Relaxed surfaces of AlGaN2 (Pna21)

Miller indices refer to the conventional cell with roughly a = 5.4 Å, b = 6.3 Å, c = 5.1 Å. A slab's termination, or an adsorbate's site, needn't be the most stable one. Unless it was free, the lattice is the bulk crystal's, which may come from another functional.

A (320) slab (28 Al, 28 Ga and 56 N atoms), relaxed in r2SCAN with the first 64 atoms held:
112
Lattice="5.0919 0 0 0 21.7668 0 0 0 24.9538" pbc="T T F"
N 4.507 3.135 10.114
Ga 2.547 3.176 10.112
Ga 0.001 4.995 10.127
N 1.961 5.036 10.126
Ga 2.547 8.615 10.114
N 4.507 8.637 10.079
Al 0 10.43 10.115
N 1.893 10.45 10.079
Al 2.545 14.064 10.125
N 4.439 14.105 10.126
N 1.893 15.832 10.113
Al 0 15.873 10.114
Al 2.545 19.507 10.125
Ga 0.001 21.322 10.126
N 4.439 19.488 10.161
N 1.961 21.301 10.161
N 1.893 18.613 11.65
Al 2.545 0.461 11.697
N 4.439 0.502 11.698
N 1.893 2.229 11.684
Al 0 2.27 11.685
Al 2.545 5.904 11.696
N 4.439 5.884 11.732
Ga 0.001 7.719 11.697
N 1.961 7.697 11.732
Ga 2.547 11.339 11.684
N 4.507 11.298 11.685
Ga 0.001 13.159 11.698
N 1.961 13.2 11.697
Ga 2.547 16.779 11.685
N 4.507 16.8 11.65
Al 0 18.594 11.686
N 4.507 3.197 13.221
N 1.893 5.01 13.221
Ga 2.547 3.175 13.256
Al 0 4.991 13.257
Al 2.545 8.624 13.268
N 4.439 8.665 13.269
Al 0 10.433 13.257
N 1.893 10.392 13.256
N 4.439 14.048 13.304
Al 2.545 14.067 13.267
Ga 0.001 15.882 13.268
N 1.961 15.861 13.303
Ga 2.547 19.503 13.255
N 4.507 19.462 13.256
Ga 0.001 21.322 13.27
N 1.961 21.363 13.268
Al 2.545 0.464 14.839
Ga 0.001 2.279 14.84
Ga 2.547 5.899 14.827
N 4.507 5.858 14.828
Ga 0.001 7.719 14.841
N 1.961 7.76 14.84
Ga 2.547 11.339 14.828
N 4.507 11.36 14.793
Al 0 13.154 14.829
N 1.893 13.173 14.793
Al 2.545 16.788 14.839
N 4.439 16.829 14.841
Al 0 18.597 14.828
N 1.893 18.556 14.827
N 4.439 0.444 14.875
N 1.961 2.257 14.875
N 4.409 3.164 7.028
N 1.925 4.986 7.03
N 4.412 19.539 6.978
N 1.861 21.269 6.982
Al 2.647 3.36 7.199
Ga 0.116 4.819 7.174
Al 2.656 19.68 7.172
Al 0.099 21.134 7.186
Ga 2.539 0.46 8.49
N 4.494 0.481 8.494
N 1.883 2.277 8.49
Al 5.082 2.259 8.495
Al 2.52 5.987 8.479
N 4.421 5.98 8.502
Ga 5.068 18.523 8.462
N 1.942 18.601 8.513
N 1.892 7.696 8.591
N 4.425 11.317 8.622
N 1.938 13.144 8.63
N 4.5 16.732 8.599
Al 0.135 7.612 8.754
Al 2.659 11.508 8.77
Ga 0.119 12.986 8.765
Ga 2.695 16.871 8.754
Ga 0.148 10.347 16.211
Ga 2.671 14.227 16.201
Ga 0.123 15.722 16.209
Ga 2.692 19.601 16.184
N 4.499 19.512 16.309
N 4.423 3.231 16.428
N 1.876 4.947 16.413
Al 5.078 4.985 16.45
N 1.954 10.439 16.385
N 4.486 14.023 16.361
N 1.938 15.918 16.37
N 1.877 21.303 16.406
Al 2.535 3.196 16.454
Al 2.523 8.701 16.49
N 4.421 8.658 16.499
Al 5.071 21.241 16.469
Ga 2.671 0.628 17.792
Ga 0.108 2.106 17.78
Ga 2.643 6.084 17.761
Al 0.105 7.555 17.781
N 4.461 5.932 17.912
N 1.863 7.744 17.935
N 4.475 0.417 17.961
N 1.92 2.305 17.96
